Relaxed structures: Pnma NiSi(111) on I41/amd Mo2N(001)

3 cells of NiSi(111) on 6 of Mo2N(001), with [1-10] along [110]; the film is strained by −0.3% and −4.3% in the plane and +1.8% along its normal. The learned potential PET-MAD placed the film on the substrate, for up to three pairs of terminations. DFT then relaxed up to 6 Å on each side of the interface, with the rest of the substrate held and the rest of the film rigid, and the same atoms of each slab alone.

The interface (72 Mo, 36 N, 60 Ni and 60 Si atoms), relaxed in r2SCAN+rVV10:
228
Lattice="4.2552 4.2552 0 -12.7657 12.7657 0 0 0 38.4" pbc="T T F"
N -0.026 2.052 7.503
N -4.282 6.308 7.503
N -0.026 6.308 7.503
N -8.537 10.563 7.503
N -4.282 10.563 7.503
N -8.537 14.818 7.503
Mo -2.152 2.256 7.798
Mo 2.103 2.256 7.798
Mo -0.014 4.224 7.845
Mo -6.408 6.511 7.798
Mo -2.152 6.512 7.798
Mo -4.269 8.479 7.845
Mo -0.014 8.479 7.845
Mo -10.663 10.767 7.798
Mo -6.408 10.767 7.798
Mo -8.525 12.735 7.845
Mo -4.269 12.735 7.845
Mo -8.525 16.99 7.845
Mo -2.151 4.263 9.555
Mo 2.104 4.263 9.555
Mo -6.407 8.518 9.555
Mo -2.151 8.518 9.555
Mo -10.662 12.773 9.555
Mo -6.407 12.773 9.555
Mo -0.03 2.08 9.672
Mo -4.285 6.335 9.672
Mo -0.03 6.335 9.672
Mo -8.54 10.59 9.672
Mo -4.285 10.59 9.672
Mo -8.54 14.845 9.672
N 2.089 2.107 9.794
N -2.166 6.362 9.794
N 2.089 6.362 9.794
N -6.421 10.617 9.794
N -2.166 10.617 9.794
N -6.421 14.873 9.794
Mo -0.034 4.277 11.599
Mo 4.221 4.278 11.599
Mo -4.289 8.533 11.599
Mo -0.034 8.533 11.599
Mo -8.544 12.788 11.599
Mo -4.289 12.788 11.599
N -2.178 4.256 11.68
N 2.077 4.256 11.68
N -6.433 8.511 11.68
N -2.178 8.511 11.68
N -10.688 12.767 11.68
N -6.433 12.767 11.68
Mo -2.111 2.131 11.864
Mo -6.366 6.386 11.864
Mo -2.111 6.386 11.864
Mo -10.621 10.641 11.864
Mo -6.366 10.641 11.864
Mo -10.621 14.897 11.864
Mo -0.014 2.122 13.513
Mo -0.052 6.379 13.508
Mo -8.558 10.635 13.493
Mo -4.255 10.654 13.457
Mo -8.499 14.887 13.528
Mo -4.24 6.392 13.638
N -4.23 4.237 13.692
N 0.022 4.238 13.696
N -8.497 8.524 13.703
N -4.249 8.53 13.697
Mo -2.11 8.478 13.75
N -12.752 12.76 13.732
N -8.495 12.757 13.72
Mo 2.16 4.225 13.771
Mo -2.099 4.296 13.783
Mo -6.364 8.477 13.752
Mo -10.633 12.735 13.761
Mo -6.371 12.812 13.775
Mo -2.091 6.455 15.531
Mo -2.13 10.628 15.506
N -4.281 10.657 15.488
N 0.006 2.101 15.597
Mo 2.117 2.143 15.634
N 0.016 6.379 15.571
Mo -10.619 10.642 15.591
N -8.486 10.631 15.559
N -8.473 14.871 15.611
Mo 2.125 6.275 15.684
Mo -6.39 10.641 15.715
Mo -4.188 4.315 15.793
Mo 0.096 4.259 15.81
N -4.237 6.404 15.82
Mo -8.485 8.527 15.818
Mo -4.19 8.496 15.816
Mo -8.414 12.719 15.847
Mo -8.514 16.999 15.872
Mo -2.087 4.29 17.326
N -6.325 6.393 17.524
Mo -4.086 10.617 17.498
N -2.114 6.397 17.605
Mo -6.294 8.498 17.555
Mo -2.031 8.522 17.646
Mo -6.303 12.78 17.598
Mo -8.675 14.816 17.624
Mo 0.037 2.126 17.676
N 2.09 2.12 17.69
Mo 2.143 4.196 17.661
Mo 0.153 6.488 17.697
N -10.53 10.587 17.659
Mo -8.385 10.606 17.652
Mo -10.493 12.695 17.71
N -2.023 2.134 17.759
N -6.305 10.633 17.823
Mo -4.318 6.461 18.009
Ni -12.478 12.681 19.142
Ni -4.209 8.882 19.328
Si -4.109 4.219 19.377
Ni -2.291 5.586 19.379
Ni -5.343 11.177 19.423
Ni -7.118 14.639 19.434
Ni -1.807 3.093 19.557
Si -8.849 13.119 19.795
Si -5.871 7.446 20.002
Si 0.75 5.906 20.13
Ni 0.691 3.665 20.283
Ni -1.817 9.412 20.3
Si 2.868 3.501 20.373
Ni -7.896 8.513 20.44
Ni -9.161 10.898 20.359
Si -0.325 1.625 20.477
Si -3.178 7.324 20.506
Si -5.941 13.039 20.474
Si -7.058 10.646 20.615
Ni -10.864 14.155 20.661
Si -3.772 10.506 20.844
Ni -0.989 7.093 20.853
Si -11.091 11.986 20.933
Si -1.213 4.742 21.051
Ni -8.588 14.77 21.535
Ni -5.674 9.162 21.563
Ni -2.996 3.402 21.677
Ni 2.231 5.238 21.849
Ni -7.707 12.39 21.907
Ni -4.831 6.739 21.96
Si 0.537 3.77 22.596
Si -2.2 9.454 22.57
Si -9.396 10.909 22.62
Ni 0.299 1.523 22.838
Si -7.362 8.343 22.847
Ni -5.34 12.909 22.825
Ni -2.566 7.211 22.89
Si -10.235 14.007 22.908
Si 3.435 3.697 23.009
Si -3.696 5.13 23.03
Si -0.361 6.92 23.042
Si -6.437 10.838 23.074
Ni -4.206 10.547 23.154
Ni -11.383 11.956 23.216
Ni -1.483 4.811 23.272
Si -1.683 2.555 23.443
Si -7.334 13.964 23.441
Si -4.498 8.32 23.463
Ni 0.87 5.382 24.161
Ni -6.223 6.837 24.175
Ni -9.058 12.511 24.172
Ni 1.806 2.949 24.413
Ni -8.113 10.048 24.412
Ni -1.064 8.638 24.463
Si 0.062 1.539 25.147
Si -2.775 7.212 25.147
Si -5.612 12.886 25.147
Ni -3.004 4.954 25.377
Ni -5.841 10.627 25.377
Ni -8.677 16.301 25.377
Si -0.811 4.702 25.528
Si -3.648 10.376 25.528
Si -10.74 11.794 25.528
Si 0.171 7.105 25.595
Si -6.921 8.524 25.595
Si -9.758 14.197 25.595
Ni -1.893 2.595 25.746
Ni -4.73 8.269 25.746
Ni -7.567 13.942 25.746
Si 2.134 4.592 25.975
Si -4.958 6.01 25.975
Si -7.795 11.684 25.975
Ni 0.413 3.166 26.69
Ni -2.423 8.839 26.69
Ni -9.515 10.258 26.69
Ni -1.51 6.386 26.949
Ni -4.346 12.06 26.949
Ni -11.439 13.478 26.949
Si -3.207 4.914 27.669
Si -6.044 10.588 27.669
Si -8.881 16.261 27.669
Ni 0.822 6.923 27.853
Ni -6.27 8.341 27.853
Ni -9.107 14.015 27.853
Si -1.221 2.381 28.052
Si -4.058 8.055 28.052
Si -6.895 13.729 28.052
Si -0.327 4.874 28.186
Si -3.164 10.548 28.186
Si -10.256 11.966 28.186
Ni 1.905 4.567 28.262
Ni -5.187 5.986 28.262
Ni -8.024 11.659 28.262
Si 1.697 2.304 28.513
Si -1.139 7.978 28.513
Si -8.231 9.396 28.513
Ni -0.031 0.825 29.213
Ni -2.868 6.499 29.213
Ni -5.705 12.173 29.213
Ni -1.995 4.043 29.529
Ni -4.832 9.716 29.529
Ni -7.669 15.39 29.529
Si 0.68 6.792 30.218
Si -6.412 8.211 30.218
Si -9.249 13.884 30.218
Ni 0.297 4.538 30.411
Ni -2.539 10.211 30.411
Ni -9.631 11.63 30.411
Ni 1.542 2.34 30.735
Si -0.779 2.474 30.721
Si 2.512 4.457 30.652
Si -4.58 5.875 30.652
Ni -1.295 8.013 30.735
Si -3.616 8.148 30.721
Ni -8.386 9.432 30.735
Si -7.417 11.549 30.652
Si -6.453 13.822 30.721
Si -1.487 5.789 30.983
Si -4.324 11.463 30.983
Si -11.416 12.881 30.983

The strained slab of Pnma NiSi(111) alone (60 Ni and 60 Si atoms), relaxed in r2SCAN+rVV10:
120
Lattice="4.2552 4.2552 0 -12.7657 12.7657 0 0 0 25.6" pbc="T T F"
Ni -2.336 5.555 6.948
Ni -5.174 11.228 6.948
Ni -12.266 12.647 6.948
Ni -1.732 3.157 7.257
Ni -4.568 8.83 7.257
Ni -7.405 14.504 7.257
Si 0.879 5.96 7.639
Si -6.213 7.379 7.639
Si -9.05 13.052 7.639
Si -0.327 1.641 8.018
Si 2.964 3.424 7.965
Si -4.127 4.842 7.965
Si -3.162 7.315 8.018
Si -6.965 10.516 7.965
Si -6 12.988 8.018
Ni 0.738 3.696 8.06
Ni -2.098 9.37 8.06
Ni -9.191 10.788 8.06
Ni -0.953 7.114 8.404
Ni -8.045 8.532 8.404
Ni -10.882 14.206 8.404
Si -1.147 4.83 8.634
Si -3.984 10.504 8.634
Si -11.076 11.922 8.634
Ni -2.946 3.367 9.347
Ni -5.784 9.041 9.347
Ni -8.62 14.714 9.347
Ni 2.266 5.205 9.484
Ni -4.826 6.623 9.483
Ni -7.663 12.297 9.484
Si 0.539 3.76 10.281
Si -2.298 9.434 10.281
Si -9.39 10.852 10.281
Ni 0.266 1.506 10.496
Ni -2.571 7.18 10.496
Ni -5.408 12.854 10.496
Si -0.359 6.881 10.642
Si -7.451 8.3 10.642
Si -10.288 13.973 10.642
Si 3.421 3.675 10.694
Si -3.671 5.094 10.694
Si -6.507 10.767 10.694
Ni -1.46 4.813 10.896
Ni -4.297 10.486 10.896
Ni -11.389 11.905 10.896
Si -1.681 2.538 11.106
Si -4.518 8.212 11.106
Si -7.355 13.886 11.106
Ni 0.856 5.362 11.832
Ni -6.236 6.781 11.832
Ni -9.072 12.454 11.832
Ni 1.778 2.924 12.095
Ni -1.059 8.598 12.095
Ni -8.151 10.016 12.095
Si 0.045 1.5 12.812
Si -2.792 7.173 12.812
Si -5.628 12.847 12.812
Ni -3.021 4.915 13.042
Ni -5.858 10.588 13.042
Ni -8.694 16.262 13.042
Si -0.828 4.663 13.193
Si -3.665 10.337 13.193
Si -10.757 11.755 13.193
Si 0.154 7.066 13.26
Si -6.938 8.484 13.26
Si -9.775 14.158 13.26
Ni -1.91 2.556 13.411
Ni -4.747 8.229 13.411
Ni -7.584 13.903 13.411
Si 2.117 4.553 13.64
Si -4.975 5.971 13.64
Si -7.812 11.645 13.64
Ni 0.397 3.127 14.355
Ni -2.44 8.8 14.355
Ni -9.532 10.219 14.355
Ni -1.527 6.347 14.614
Ni -4.363 12.021 14.614
Ni -11.456 13.439 14.614
Si -3.224 4.875 15.334
Si -6.061 10.549 15.334
Si -8.898 16.222 15.334
Ni 0.805 6.884 15.518
Ni -6.287 8.302 15.518
Ni -9.123 13.976 15.518
Si -1.238 2.342 15.717
Si -4.075 8.016 15.717
Si -6.912 13.69 15.717
Ni 1.888 4.528 15.927
Si -0.344 4.835 15.851
Ni -5.204 5.947 15.927
Si -3.181 10.509 15.851
Ni -8.04 11.62 15.927
Si -10.273 11.927 15.851
Si 1.681 2.265 16.178
Si -1.156 7.938 16.178
Si -8.248 9.357 16.178
Ni -0.048 0.786 16.878
Ni -2.885 6.46 16.878
Ni -5.722 12.133 16.878
Ni -2.012 4.004 17.194
Ni -4.849 9.677 17.194
Ni -7.685 15.351 17.194
Si 0.663 6.753 17.883
Si -6.429 8.172 17.883
Si -9.266 13.845 17.883
Ni 0.281 4.498 18.076
Ni -2.556 10.172 18.076
Ni -9.648 11.591 18.076
Si 2.495 4.418 18.317
Si -4.597 5.836 18.317
Si -7.434 11.51 18.317
Ni 1.525 2.3 18.4
Si -0.796 2.435 18.386
Ni -1.311 7.974 18.4
Si -3.633 8.109 18.386
Ni -8.403 9.392 18.4
Si -6.47 13.782 18.386
Si -1.504 5.75 18.648
Si -4.34 11.424 18.648
Si -11.432 12.842 18.648

The interface (72 Mo, 36 N, 60 Ni and 60 Si atoms), relaxed in r2SCAN+rVV10:
228
Lattice="4.2552 4.2552 0 -12.7657 12.7657 0 0 0 38.4" pbc="T T F"
N -0.026 2.052 7.435
N -4.282 6.308 7.435
N -0.026 6.308 7.435
N -8.537 10.563 7.435
N -4.282 10.563 7.435
N -8.537 14.818 7.435
Mo -2.152 2.256 7.73
Mo 2.103 2.256 7.73
Mo -6.408 6.511 7.73
Mo -2.152 6.512 7.73
Mo -10.663 10.767 7.73
Mo -6.408 10.767 7.73
Mo -0.014 4.224 7.777
Mo -4.269 8.479 7.777
Mo -0.014 8.479 7.777
Mo -8.525 12.735 7.777
Mo -4.269 12.735 7.777
Mo -8.525 16.99 7.777
Mo -2.151 4.263 9.486
Mo 2.104 4.263 9.486
Mo -6.407 8.518 9.486
Mo -2.151 8.518 9.486
Mo -10.662 12.773 9.486
Mo -6.407 12.773 9.486
Mo -0.03 2.08 9.604
Mo -4.285 6.335 9.604
Mo -0.03 6.335 9.604
Mo -8.54 10.59 9.604
Mo -4.285 10.59 9.604
Mo -8.54 14.845 9.604
N 2.089 2.107 9.726
N -2.166 6.362 9.726
N 2.089 6.362 9.726
N -6.421 10.617 9.726
N -2.166 10.617 9.726
N -6.421 14.873 9.726
Mo -0.034 4.277 11.531
Mo 4.221 4.278 11.531
Mo -4.289 8.533 11.531
Mo -0.034 8.533 11.531
Mo -8.544 12.788 11.531
Mo -4.289 12.788 11.531
N -2.178 4.256 11.612
N 2.077 4.256 11.612
N -6.433 8.511 11.612
N -2.178 8.511 11.612
N -10.688 12.767 11.612
N -6.433 12.767 11.612
Mo -2.111 2.131 11.796
Mo -6.366 6.386 11.796
Mo -2.111 6.386 11.796
Mo -10.621 10.641 11.796
Mo -6.366 10.641 11.796
Mo -10.621 14.897 11.796
Mo -0.045 2.125 13.44
Mo -4.284 6.378 13.42
Mo 0.033 6.385 13.433
Mo -8.477 14.895 13.425
Mo -8.536 10.633 13.541
N 4.241 4.256 13.643
N -4.237 8.479 13.606
N 0.012 8.493 13.634
Mo -4.233 10.633 13.557
N -4.268 12.76 13.62
Mo -2.106 4.228 13.675
N 0.004 4.245 13.666
Mo 2.111 4.303 13.713
Mo -6.383 8.5 13.685
Mo -2.112 8.534 13.717
Mo -10.661 12.69 13.702
N -8.549 12.787 13.661
Mo -6.419 12.763 13.678
Mo -6.389 10.642 15.345
Mo -6.354 6.411 15.413
Mo 2.132 6.36 15.448
N 0.002 2.14 15.521
N -4.231 6.393 15.478
N 0.01 6.389 15.507
N -8.556 14.891 15.491
Mo -6.421 14.854 15.473
Mo -2.108 6.414 15.564
Mo 2.101 2.119 15.712
Mo -8.519 8.533 15.741
Mo -0.039 8.532 15.738
Mo -4.204 8.597 15.716
N -8.52 10.646 15.701
N -4.254 10.669 15.723
Mo 4.231 4.23 15.777
Mo 0.082 4.271 15.795
Mo -8.596 12.717 15.811
N 2.102 6.37 17.447
N -6.372 6.457 17.43
Mo -6.343 8.606 17.392
N -6.382 10.639 17.374
Mo -6.403 12.659 17.435
Mo 2.153 4.315 17.471
Mo -4.153 6.342 17.517
Mo -2.118 8.585 17.47
N -10.585 10.655 17.5
Mo -10.656 12.723 17.513
Mo -0.016 2.18 17.598
N -2.166 6.384 17.641
Mo -0.145 6.441 17.584
Mo -8.636 14.863 17.588
N 2.084 2.164 17.867
Mo -8.544 10.601 17.939
Mo -4.177 10.76 17.884
Mo -2.246 4.156 17.957
Ni 0.212 4.37 19.093
Si -4.441 4.455 19.235
Ni -5.952 6.892 19.331
Ni -6.764 14.283 19.26
Si -8.275 12.588 19.514
Si -7.412 8.593 19.709
Si -2.96 9.33 19.811
Si -10.708 14.554 19.831
Si -1.3 2.74 19.853
Si -5.408 11.694 19.898
Ni -5.206 9.372 20.023
Ni -0.118 0.808 20.133
Ni 0.676 6.741 20.096
Ni -10.54 12.358 20.079
Si -8.424 15.592 20.133
Si -1.461 5.407 20.179
Si 1.918 4.717 20.457
Si -4.056 7.314 20.491
Ni -1.749 7.585 20.479
Ni -7.345 10.629 20.481
Si -9.479 10.412 20.715
Ni 0.563 2.969 21.206
Ni -5.358 5.625 21.302
Ni -3.499 11.063 21.259
Ni -6.688 12.909 21.311
Ni -9.093 13.818 21.522
Ni -1.988 3.81 21.711
Si -4.888 9.235 22.235
Si 0.784 6.373 22.297
Si -10.53 12.096 22.307
Si -0.311 1.332 22.533
Ni -1.495 6.084 22.538
Ni -7.154 8.994 22.494
Ni -8.546 16.12 22.467
Si 2.148 2.204 22.722
Si -3.623 4.986 22.683
Si -1.784 8.283 22.699
Si -7.415 11.232 22.677
Si -4.946 12.117 22.665
Ni 1.898 4.427 22.832
Ni -3.893 7.195 22.86
Ni -9.498 10.078 22.936
Si -6.182 6.997 23.017
Si -0.341 4.155 23.131
Si -7.515 14.132 23.105
Ni -3.304 9.531 23.823
Ni -1.838 2.437 23.858
Ni -8.95 12.404 23.864
Ni -0.05 7.601 24.119
Ni -5.71 10.475 24.075
Ni -11.405 13.317 24.095
Si -1.466 5.895 24.811
Si -7.14 8.732 24.811
Si -8.559 15.824 24.811
Ni 1.948 2.829 25.041
Ni -3.725 5.666 25.041
Ni -5.144 12.758 25.041
Si 1.697 5.022 25.191
Si -3.977 7.858 25.191
Si -9.65 10.695 25.191
Si -0.155 1.749 25.259
Si -1.574 8.841 25.259
Si -7.247 11.678 25.259
Ni -0.41 3.939 25.41
Ni -6.084 6.776 25.41
Ni -7.502 13.868 25.41
Si -2.669 3.712 25.639
Si -4.087 10.804 25.639
Si -9.761 13.641 25.639
Ni 0.158 6.255 26.337
Ni -5.516 9.092 26.337
Ni -11.189 11.929 26.337
Ni 3.389 4.327 26.61
Ni -2.284 7.163 26.61
Ni -7.958 10 26.61
Si 1.933 2.619 27.332
Si -3.741 5.456 27.332
Si -5.159 12.548 27.332
Ni -0.328 2.388 27.542
Ni -1.746 9.48 27.542
Ni -7.42 12.317 27.542
Si -0.608 4.607 27.708
Si -6.281 7.443 27.708
Si -7.7 14.536 27.708
Si 1.867 5.537 27.796
Si -3.806 8.374 27.796
Si -9.48 11.211 27.796
Ni -2.682 3.499 27.945
Ni -4.1 10.591 27.945
Ni -9.774 13.428 27.945
Si -0.685 7.513 28.161
Si -6.359 10.35 28.161
Si -12.033 13.187 28.161
Ni -2.131 5.805 28.882
Ni -7.804 8.642 28.882
Ni -9.223 15.734 28.882
Ni 1.095 3.892 29.1
Ni -4.578 6.728 29.1
Ni -5.997 13.82 29.1
Si -0.361 2.212 29.902
Si -1.78 9.304 29.902
Si -7.454 12.141 29.902
Ni 1.653 6.127 30.045
Ni -4.021 8.964 30.045
Ni -9.694 11.8 30.045
Si -2.586 4.039 30.447
Si -0.413 5.079 30.367
Ni -0.558 7.353 30.381
Si -6.087 7.916 30.367
Ni -6.232 10.189 30.381
Si -4.004 11.131 30.447
Ni -11.905 13.026 30.381
Si -9.678 13.968 30.447
Si -7.505 15.008 30.367
Si 2.86 4.318 30.713
Si -2.814 7.154 30.713
Si -8.487 9.991 30.713
Ni 1.521 2.59 31.092
Ni -4.153 5.427 31.092
Ni -5.571 12.519 31.092

The strained slab of Pnma NiSi(111) alone (60 Ni and 60 Si atoms), relaxed in r2SCAN+rVV10:
120
Lattice="4.2552 4.2552 0 -12.7657 12.7657 0 0 0 25.6" pbc="T T F"
Ni -0.136 4.314 6.921
Ni -5.806 7.148 6.919
Ni -7.228 14.241 6.921
Si -1.46 2.571 7.247
Si -2.879 9.664 7.247
Si -8.552 12.498 7.247
Si -3.835 4.661 7.649
Si -1.652 5.734 7.587
Si -7.325 8.567 7.587
Si -5.254 11.75 7.649
Si -10.928 14.588 7.65
Si -8.745 15.662 7.587
Ni 0.539 6.657 7.67
Ni -5.135 9.492 7.671
Ni -10.809 12.329 7.67
Ni -0.24 0.8 7.969
Ni -1.657 7.894 7.969
Ni -7.332 10.728 7.969
Si 1.77 4.712 8.071
Si -3.902 7.549 8.071
Si -9.577 10.385 8.071
Ni 0.344 3.025 8.905
Ni -5.33 5.862 8.906
Ni -6.748 12.953 8.905
Ni -2.094 3.953 9.11
Ni -3.513 11.043 9.113
Ni -9.186 13.881 9.11
Si 0.738 6.477 9.867
Si -4.936 9.313 9.867
Si -10.609 12.15 9.867
Ni -1.519 6.242 10.074
Ni -7.193 9.078 10.074
Ni -8.611 16.17 10.074
Si -0.403 1.362 10.216
Si -1.821 8.455 10.215
Si -7.495 11.291 10.215
Si 2.06 2.306 10.297
Si -3.613 5.143 10.297
Si -5.032 12.235 10.297
Ni 1.792 4.516 10.451
Ni -3.881 7.353 10.451
Ni -9.555 10.189 10.451
Si -0.477 4.288 10.687
Si -6.15 7.124 10.687
Si -7.569 14.216 10.687
Ni -1.921 2.566 11.422
Ni -3.34 9.658 11.422
Ni -9.014 12.495 11.422
Ni -0.103 7.743 11.675
Ni -5.776 10.58 11.676
Ni -11.45 13.416 11.676
Si -1.525 6.009 12.392
Si -7.199 8.846 12.392
Si -8.617 15.938 12.392
Ni 1.89 2.943 12.622
Ni -3.784 5.78 12.622
Ni -5.202 12.872 12.622
Si -0.214 1.863 12.84
Si 1.639 5.135 12.773
Si -4.035 7.972 12.773
Si -1.632 8.955 12.84
Si -9.709 10.809 12.773
Si -7.306 11.791 12.84
Ni -0.469 4.053 12.992
Ni -6.142 6.89 12.992
Ni -7.561 13.982 12.992
Si -2.727 3.825 13.22
Si -4.146 10.918 13.22
Si -9.819 13.754 13.22
Ni 0.1 6.369 13.918
Ni -5.574 9.206 13.918
Ni -11.248 12.042 13.918
Ni 3.331 4.44 14.191
Ni -2.343 7.277 14.191
Ni -8.016 10.114 14.191
Si 1.874 2.733 14.913
Si -3.799 5.57 14.913
Si -5.218 12.662 14.913
Ni -0.386 2.502 15.123
Ni -1.805 9.594 15.123
Ni -7.479 12.431 15.123
Si -0.666 4.72 15.289
Si -6.34 7.557 15.289
Si -7.758 14.649 15.289
Si 1.809 5.651 15.378
Si -3.865 8.488 15.378
Si -9.538 11.325 15.378
Ni -2.74 3.612 15.526
Ni -4.159 10.704 15.526
Ni -9.832 13.541 15.526
Si -0.744 7.627 15.743
Si -6.418 10.464 15.743
Si -12.091 13.301 15.743
Ni -2.189 5.919 16.463
Ni -7.863 8.756 16.463
Ni -9.281 15.848 16.463
Ni 1.037 4.005 16.682
Ni -4.636 6.842 16.682
Ni -6.055 13.934 16.682
Si -0.42 2.326 17.484
Si -1.838 9.418 17.484
Si -7.512 12.255 17.484
Ni 1.594 6.24 17.627
Ni -4.079 9.077 17.627
Ni -9.753 11.914 17.627
Si -0.471 5.193 17.949
Si -6.145 8.03 17.949
Si -7.563 15.122 17.949
Si -2.644 4.153 18.029
Ni -0.617 7.466 17.962
Ni -6.29 10.303 17.962
Si -4.062 11.245 18.029
Ni -11.964 13.14 17.962
Si -9.736 14.082 18.029
Si 2.801 4.431 18.294
Si -2.872 7.268 18.294
Si -8.546 10.105 18.294
Ni 1.462 2.704 18.674
Ni -4.211 5.54 18.674
Ni -5.63 12.633 18.674
